Relaxed structures: amorphous Al65Si16Hf10Zr9 oxide

A learned potential made each cell by melting and quenching, and DFT then relaxed it at 0 K.

A cell of the glass, with its volume free (Al24Hf4O62Si6Zr3), relaxed in r2SCAN+rVV10:
99
Lattice="10.5556 0 0 0 10.5556 0 0 0 10.5556" pbc="T T T"
O 3.51 7.396 0.039
O 3.185 0.521 0.079
Al 3.392 9.256 0.151
Hf 1.164 0.647 0.281
O 7.027 5.728 0.371
Al 6.567 9.942 0.397
O 7.107 8.049 0.787
O 6.965 3.178 1.078
O 2.785 4.873 1.085
O 4.92 9.49 1.136
O 4.365 2.725 1.239
O 9.634 3.87 1.248
O 1.868 9.329 1.157
Al 8.013 4.615 1.266
Al 3.542 6.45 1.473
O 1.552 2.337 1.712
O 10.237 0.476 1.896
O 7.207 10.223 2.015
Si 5.741 2.817 2.143
Al 2.909 3.362 2.092
Al 6.723 6.848 2.075
O 5.072 6.307 2.279
Hf 10.28 2.415 2.706
O 8.057 5.688 2.703
Al 8.739 10.554 2.713
Al 2.225 9.014 2.811
O 3.008 7.439 2.882
O 5.788 1.485 3.072
Zr 5.286 10.025 3.142
O 5.7 3.972 3.236
O 8.474 1.653 3.404
O 3.214 10.46 3.409
O 6.411 7.971 3.478
O 3.067 3.589 3.867
O 10.369 4.146 3.902
Al 4.586 7.086 3.899
O 8.898 9.302 4.034
Al 9.077 5.374 4.138
O 1.062 9.245 4.074
O 0.804 1.841 4.247
Al 7.074 1.586 4.637
O 9.974 6.768 4.729
Al 4.726 3.978 4.751
O 4.482 8.642 4.789
Al 7.334 8.798 4.775
O 6.602 10.399 4.764
Al 10.245 8.543 4.87
Hf 1.942 0.374 5.009
O 4.46 5.753 5.009
Zr 1.43 3.604 5.278
O 5.81 2.564 5.469
O 8.161 4.737 5.485
O 8.295 1.885 5.947
O 0.133 0.196 6.138
O 1.414 5.328 6.138
O 7.605 7.823 6.143
O 2.345 2.02 6.269
Al 0.128 6.466 6.397
O 0.189 8.232 6.546
Al 4.078 8.75 6.519
O 2.682 9.853 6.526
O 4.162 3.917 6.611
Si 9.665 1.354 6.658
O 10.311 2.889 6.861
Al 4.15 5.679 6.925
O 3.323 7.268 7.072
Al 5.333 2.673 7.179
Zr 8.449 3.939 7.186
O 5.845 6.049 7.281
Si 6.582 7.484 7.374
O 5.545 8.732 7.461
O 9.684 5.67 7.642
O 9.048 0.707 7.986
Al 2.695 1.825 7.991
Hf 1.161 9.404 7.998
O 4.431 1.511 8.146
O 6.754 3.003 8.216
O 1.541 0.706 8.61
O 3.287 5.487 8.729
O 7.5 7.268 8.694
O 1.101 7.347 8.771
Al 2.916 7.229 8.864
O 2.911 9.049 8.975
Al 10.39 6.257 9.177
Si 8.916 0.08 9.467
O 2.952 2.889 9.469
O 8.692 3.819 9.475
O 7.651 9.682 9.589
O 10.367 9.892 9.73
O 0.66 4.773 9.809
Al 7.259 2.376 9.913
Al 2.476 4.495 9.876
O 0.311 2.258 10.026
Al 4.299 1.724 10.077
Si 10.11 3.593 10.232
Si 7.762 7.051 10.232
O 5.958 1.157 10.334
O 8.558 1.327 10.433
O 9.333 6.74 10.438

A cell of the glass, with its volume free (Al24Hf3O62Si6Zr4), relaxed in r2SCAN+rVV10:
99
Lattice="10.3772 0 0 0 10.3772 0 0 0 10.3772" pbc="T T T"
O 4.397 0.078 0.163
Al 3.64 1.773 0.234
O 1.872 1.025 0.301
O 9.179 1.523 0.352
O 7.979 6.127 0.585
O 6.931 3.436 0.717
O 2.667 3.484 0.717
O 6.908 0.498 0.922
O 1.565 8.853 1.003
Al 5.463 9.535 1.319
Si 7.638 4.756 1.379
O 0.869 5.686 1.421
O 4.653 2.374 1.654
Al 1.415 0.148 1.811
Al 1.461 7.305 1.826
O 9.041 4.205 1.934
O 3.922 5.47 2.104
O 9.836 10.066 2.133
Al 9.293 1.446 2.217
Al 6.167 1.656 2.169
Al 3.696 3.761 2.179
O 4.771 8.106 2.158
O 0.622 1.909 2.359
O 6.574 5.298 2.469
O 10.171 7.423 2.626
Al 9.889 5.518 2.757
O 5.409 0.158 2.874
Si 4.195 6.828 2.907
O 2.505 0.126 3.139
O 7.722 1.869 3.054
Si 9.599 8.843 3.207
O 2.562 7.278 3.256
O 3.04 3.191 3.719
O 0.379 4.418 3.898
Al 4.023 10.318 3.943
O 8.24 8.901 4.015
Hf 1.191 2.658 4.146
O 5.655 3.385 4.135
O 8.679 5.821 4.144
O 5.009 6.523 4.31
O 0.388 9.195 4.308
O 9.619 1.435 4.442
Zr 6.743 5.059 4.373
Si 8.068 2.017 4.721
O 8.238 3.581 5.133
O 3.987 1.131 5.248
Al 4.344 2.879 5.182
Hf 1.855 7.924 5.156
O 3.763 8.977 5.192
Al 9.665 4.86 5.366
Al 0.181 0.126 5.51
O 0.668 6.33 5.566
O 7.073 1.217 5.668
O 1.361 1.399 5.843
Al 8.147 9.006 5.789
O 6.502 8.755 6.135
O 3.222 3.894 6.201
Hf 5.055 7.539 6.171
O 0.483 3.668 6.309
O 6.339 5.849 6.387
O 3.033 6.834 6.397
O 9.124 0.007 6.472
O 1.407 9.396 6.476
O 5.227 2.725 6.843
Zr 1.859 5.254 6.817
Zr 3.052 0.201 6.912
O 8.946 5.456 6.903
O 9.217 8.11 6.867
Al 6.245 1.341 7.249
Al 0.894 2.303 7.452
Si 7.46 5.481 7.535
O 5.032 0.059 7.704
Al 3.876 3.246 7.848
O 2.639 1.957 7.922
Al 9.659 6.882 8.008
Al 9.67 9.601 8.038
O 4.777 7.577 8.224
O 0.223 0.841 8.346
O 7.08 4.161 8.301
O 0.661 5.783 8.426
O 7.775 6.762 8.532
O 3.185 4.857 8.56
O 2.938 9.334 8.665
O 7.108 1.573 8.797
O 0.219 8.273 8.902
O 0.662 3.213 9.132
Al 4.727 9.325 9.096
Al 4.059 6.3 9.22
O 8.429 9.772 9.291
O 4.619 2.795 9.418
Al 6.06 3.777 9.637
Al 1.793 8.445 9.642
Al 0.41 1.65 9.91
O 5.52 5.595 9.88
Si 7.851 0.724 9.952
Al 6.779 6.943 9.998
Zr 1.536 4.815 10.11
O 2.615 6.864 10.108
O 5.968 8.502 10.254

A cell of the glass, with its volume free (Al24Hf4O62Si6Zr3), relaxed in r2SCAN+rVV10:
99
Lattice="10.3449 0 0 0 10.3449 0 0 0 10.3449" pbc="T T T"
O 3.764 7.426 0.04
Al 3.182 1.85 0.244
Al 3.27 5.382 0.241
O 3.603 3.614 0.275
O 5.013 1.518 0.737
Al 5.424 10.112 0.936
Hf 8.109 4.05 1.031
O 6.033 3.748 1.437
O 0.697 0.852 1.452
O 1.752 8.39 1.453
O 7.163 9.877 1.521
Al 7.627 8.091 1.578
O 9.399 7.887 1.743
Al 3.371 7.685 1.841
O 7.676 5.815 1.88
O 3.407 5.859 1.947
O 2.971 2.017 2.077
O 4.723 8.9 2.064
O 9.851 4.622 2.185
O 8.43 2.484 2.303
Al 4.901 2.586 2.313
Al 9.536 6.315 2.518
Si 1.518 1.61 2.686
Zr 7.865 0.745 3.078
O 6.861 7.773 3.142
Zr 0.621 9.012 3.07
O 5.869 1.422 3.312
O 0.727 2.698 3.517
Al 6.974 5.95 3.545
O 9.322 9.866 3.548
Al 3.711 5.237 3.55
O 3.09 7.886 3.567
O 1.799 0.363 3.719
O 4.42 3.643 3.716
O 0.549 7.077 3.799
O 5.201 6.128 3.926
Hf 9.375 3.682 3.979
O 8.706 6.014 4.096
Hf 5.112 8.257 4.141
O 7.141 4.229 4.289
O 2.56 5.469 4.833
O 4.204 10.077 4.826
Al 5.569 0.794 4.95
O 8.679 1.885 4.873
Al 2.143 7.252 4.919
O 6.856 9.939 4.881
Al 5.634 3.833 5.04
Al 2.54 0.059 5.34
Al 9.929 6.393 5.285
O 0.054 4.651 5.422
O 1.41 9.017 5.442
O 6.512 7.473 5.699
O 5.344 2.284 5.838
O 3.735 7.659 5.825
O 9.142 7.775 6.05
Al 7.774 8.907 6.059
O 1.049 6.75 6.346
Si 9.202 1.434 6.354
Al 1.684 4.941 6.394
O 5.411 5.019 6.508
O 9.161 10.148 6.52
O 0.336 1.867 6.705
O 2.753 1.031 6.8
O 2.924 3.53 6.865
Si 6.213 6.441 6.902
Al 4.335 1.722 7.214
Zr 0.247 8.637 7.228
O 5.304 0.258 7.411
O 8.146 2.163 7.371
Si 3.507 7.336 7.355
O 3.041 5.826 7.622
Al 1.583 2.584 7.672
Al 4.187 4.469 7.818
O 7.43 6.063 7.821
O 7.292 8.905 7.773
O 0.815 4.298 7.91
O 5.097 7.31 7.899
O 2.445 8.375 7.978
O 4.756 2.881 8.481
Si 6.313 9.954 8.476
O 9.997 7.158 8.622
Si 7.954 2.09 8.968
Al 0.369 5.461 9.143
Al 8.357 6.637 9.167
O 0.478 9.854 9.158
O 7.135 0.741 9.292
O 1.751 2.052 9.399
O 4.926 5.321 9.496
O 7.135 3.352 9.58
Al 5.411 7.296 9.709
O 5.5 9.211 9.704
O 9.319 2.084 9.833
O 9.112 5.204 9.921
Hf 2.113 8.877 9.921
Al 0.388 1.094 10.047
Al 5.383 3.527 10.098
O 1.682 5.863 10.133
O 3.131 0.071 10.293
O 7.132 7.359 10.275

A cell of the glass, with its volume free (Al24Hf4O62Si6Zr3), relaxed in r2SCAN+rVV10:
99
Lattice="10.4258 0 0 0 10.4258 0 0 0 10.4258" pbc="T T T"
Si 6.136 5.577 0.17
O 7.532 9.272 0.181
Al 3.33 10.185 0.214
O 6.579 1.568 0.499
O 6.493 4.012 0.513
Hf 9.671 5.518 0.516
O 9.863 7.627 0.478
O 7.571 6.342 0.594
Al 0.353 9.182 0.569
O 1.675 2.727 0.989
Al 8.169 7.963 0.982
O 2.072 9.237 0.994
O 4.888 9.907 1.012
O 4.93 6.166 1.064
Al 0.063 2.017 1.325
O 9.237 3.397 1.338
O 10.296 0.097 1.72
Al 5.791 2.775 1.685
O 4.065 3.451 1.665
Al 4.007 5.163 2.115
O 2.992 0.551 2.537
O 9.806 5.488 2.507
O 8.473 8.036 2.692
O 7.195 3.006 2.794
O 2.393 5.227 2.844
Al 4.792 10.356 2.788
Hf 2.745 2.461 2.922
O 1.342 7.698 2.918
Al 2.249 9.253 2.858
Al 8.636 4.066 2.995
O 5.126 1.699 3.058
O 0.676 2.014 3.121
O 5.16 5.014 3.431
Al 10.36 0.418 3.531
O 3.898 8.921 3.485
O 6.408 10.176 3.596
Si 1.785 6.426 3.791
Al 9.297 6.734 3.754
O 7.943 5.491 3.941
Al 7.735 9.015 4.001
Al 6.369 6.105 4.137
O 8.732 0.199 4.153
Zr 7.033 1.624 4.259
O 6.27 7.845 4.322
O 1.281 9.941 4.288
O 9.008 3.033 4.438
O 3.309 3.201 4.798
O 0.434 6.175 4.77
O 2.943 6.77 4.876
Al 4.726 4.298 5.066
O 8.76 7.873 5.063
Hf 4.438 8.004 5.242
O 6.096 3.182 5.322
O 5.354 5.953 5.57
Si 9.805 3.287 5.805
O 0.929 3.755 5.756
Al 1.759 9.944 6.027
O 3.763 9.78 6.16
O 6.67 1.027 6.429
Al 0.427 5.628 6.51
O 9.288 4.672 6.577
O 1.833 1.179 6.675
Al 8.332 7.549 6.709
O 9.523 2.12 6.83
Hf 2.614 3.077 6.839
O 0.017 9.9 6.774
Al 5.778 2.689 6.992
O 4.476 4.257 6.969
O 1.902 8.329 7.08
O 7.285 6.216 7.158
O 7.661 9.045 7.224
O 4.613 7.525 7.309
O 4.268 1.866 7.418
Al 5.432 5.936 7.384
O 9.937 7.038 7.427
O 1.784 5.148 7.603
Si 7.22 0.08 7.65
Al 4.244 0.16 7.703
Al 8.012 4.775 7.826
Al 0.329 8.546 7.826
O 7.039 3.309 8.057
Zr 0.077 1.043 8.166
Al 3.222 8.024 8.211
O 8.247 0.857 8.621
O 5.84 10.387 8.604
O 1.59 2.514 8.693
O 3.409 9.609 8.94
O 5.804 5.683 9.056
Si 2.219 5.393 9.188
O 0.352 9.566 9.27
O 8.807 4.549 9.358
O 2.825 6.844 9.369
O 3.22 4.15 9.595
Zr 8.031 2.638 9.909
Si 2.543 2.714 10.027
O 9.918 1.776 10.064
O 3.496 1.439 10.165
O 0.97 5.247 10.17
Al 6.253 10.338 10.41

A cell of the glass, with its volume free (Al24Hf4O62Si6Zr3), relaxed in r2SCAN+rVV10:
99
Lattice="10.4751 0 0 0 10.4751 0 0 0 10.4751" pbc="T T T"
O 4.876 2.357 0.099
O 0.24 6.812 0.098
O 5.985 8.458 0.264
Al 5.268 10.047 0.258
O 9.207 2.032 0.425
Al 9.255 7.669 0.371
O 6.637 0.827 0.533
Si 1.775 6.912 0.628
Hf 8.665 0.146 0.914
O 2.257 8.444 0.88
O 5.326 5.991 0.959
O 3.397 4.044 1.25
Al 1.119 9.666 1.152
O 9.049 4.517 1.45
Al 6.281 7.387 1.584
O 9.983 8.939 1.587
O 4.496 0.087 1.714
O 8.06 7.248 1.844
Al 5.415 1.675 1.978
Al 9.782 2.836 1.99
O 1.948 6.106 2.007
O 5.992 3.569 2.231
Al 4.737 4.811 2.16
O 1.8 0.2 2.396
O 9.79 1.038 2.56
O 0.856 3.355 2.557
Al 8.741 5.759 2.622
Al 2.101 4.533 2.674
O 7.897 9.852 2.741
O 5.555 7.502 3.112
Al 9.071 8.441 3.135
Al 3.434 0.09 3.184
O 10.056 6.759 3.218
O 6.655 1.635 3.359
O 4.042 1.787 3.417
O 8.633 3.007 3.632
Si 7.02 3.459 3.554
O 3.757 4.793 3.603
O 7.4 5.207 3.648
Al 0.724 0.412 3.836
Hf 8.413 0.791 4.185
O 10.042 9.551 4.235
O 4.777 9.803 4.271
Si 4.921 8.189 4.391
O 1.511 4.934 4.619
Al 0.388 6.284 4.684
O 3.419 7.621 4.718
O 8.253 7.819 4.655
O 2.206 10.242 4.726
O 10.403 1.577 4.949
O 6.244 3.514 4.985
Zr 4.904 1.722 5.25
Al 3.176 4.774 5.29
O 9.476 5.424 5.449
Al 2.333 8.703 5.548
Hf 7.519 6.224 5.636
Zr 10.291 3.456 5.67
O 5.715 7.532 5.725
O 0.868 7.685 5.664
O 6.865 1.461 5.953
O 8.518 10.308 6.041
O 3.902 3.341 6.064
Hf 9.539 8.646 6.187
Al 7.018 3.23 6.66
O 3.763 5.686 6.711
O 4.284 0.613 6.755
O 8.745 3.175 6.931
O 6.451 5.008 6.926
O 1.217 3.721 6.965
Al 4.446 7.272 6.986
O 3.338 8.702 7.122
Al 7.349 0.357 7.235
O 8.303 7.334 7.187
Al 4.78 4.274 7.436
O 6.545 9.433 7.785
O 10.379 9.493 7.778
O 5.754 2.78 7.885
Si 3.606 10.208 7.897
O 2.12 0.264 8.187
O 0.012 1.69 8.408
Al 0.987 3.239 8.601
O 5.234 7.024 8.563
Si 0.593 0.173 8.657
O 7.747 1.255 8.685
Zr 7.122 7.939 8.845
Al 8.983 2.513 9.075
O 4.364 4.493 9.218
O 10.054 4.019 9.294
O 4.394 10.164 9.269
Al 6.396 2.246 9.531
O 2.333 2.851 9.583
O 7.561 3.591 9.676
Al 4.429 6.167 9.875
O 2.753 6.382 9.938
O 8.196 6.443 9.917
O 8.446 9.047 10.027
Al 8.75 4.809 10.182
O 0.376 10.432 10.249
Si 3.649 3.389 10.254

A cell of the glass, with its volume free (Al24Hf3O62Si6Zr4), relaxed in r2SCAN+rVV10:
99
Lattice="10.4179 0 0 0 10.4179 0 0 0 10.4179" pbc="T T T"
O 9.829 0.528 0.021
O 4.435 3.867 0.198
Zr 3.024 7.633 0.161
O 0.539 3.124 0.282
O 2.316 0.774 0.379
O 5.041 1.08 0.653
O 5.667 8.211 0.995
O 10.02 5.37 1.167
O 7.636 0.561 1.288
Al 6.863 6.854 1.264
Al 10.162 7.161 1.297
O 10.381 9.068 1.386
O 6.604 5.062 1.648
O 3.961 6.196 1.552
O 1.496 7.124 1.718
Al 4.842 4.672 1.754
O 3.274 9.078 1.8
Si 6.159 0.959 1.9
O 8.446 7.469 1.859
Al 9.213 10.358 1.884
Al 0.224 3.942 2.016
O 1.976 4.371 2.267
O 9.073 3.184 2.438
O 6.233 2.471 2.451
Al 7.441 3.748 2.545
Zr 1.739 10.177 2.558
Al 2.48 6.036 2.676
O 0.003 0.927 2.787
Hf 4.798 8.306 2.895
O 5.608 10.328 3.014
O 6.518 7.25 3.181
O 4.293 4.144 3.314
O 8.461 9.532 3.333
O 3.002 1.249 3.503
Si 7.991 7.941 3.502
O 3.539 6.94 3.818
Zr 2.691 3.219 3.896
O 0.567 3.422 3.93
Al 9.759 2.125 3.976
O 9.144 6.926 4.099
O 1.48 9.315 4.233
O 7.367 4.081 4.313
O 8.13 1.577 4.35
O 1.339 6.116 4.372
O 4.201 9.03 4.81
Al 7.861 10.306 4.945
Zr 4.426 0.526 5.045
Si 10.326 6.434 5.028
O 7.352 8.542 5.109
Hf 2.444 7.872 5.217
Al 6.863 2.444 5.323
Si 8.004 4.757 5.644
O 9.678 5.009 5.617
O 6.36 0.716 5.663
O 5.159 3 5.818
O 10.222 2.071 5.864
O 2.298 3.213 5.912
Al 0.576 3.627 6.108
O 7.226 6.003 6.134
O 0.332 7.579 6.097
O 9.173 10.17 6.131
O 3.269 0.811 6.502
O 7.812 3.431 6.584
O 4.7 5.589 6.614
Al 7.043 7.655 6.577
Si 4.857 4.065 7.026
O 2.953 7.752 7.047
Al 9.738 8.743 6.961
Al 10.003 0.997 7.3
Al 2.735 2.139 7.506
Al 4.389 7.015 7.581
O 8.506 7.672 7.571
O 0.585 4.263 7.746
O 5.79 8.064 7.706
O 3.497 3.792 8.01
O 10.316 9.766 8.219
O 1.187 1.634 8.271
O 5.925 3.697 8.253
O 8.8 1.804 8.362
Al 7.771 3.337 8.441
O 8.616 4.901 8.922
O 4.014 1.565 8.953
Al 8.427 6.675 9.021
O 4.26 6.468 9.236
O 7.237 9.865 9.341
Al 3.519 4.884 9.471
Hf 0.242 4.799 9.582
Al 6.054 8.614 9.577
Al 5.337 2.617 9.707
O 4.274 9.358 9.658
Al 8.052 0.893 9.806
O 1.712 8.72 9.794
O 7.081 2.439 9.929
O 2.009 5.628 9.89
O 7.008 7.008 9.89
O 9.859 7.33 9.867
Al 0.049 9.141 9.88
Al 0.865 1.543 10.013
Si 3.804 0.415 10.126
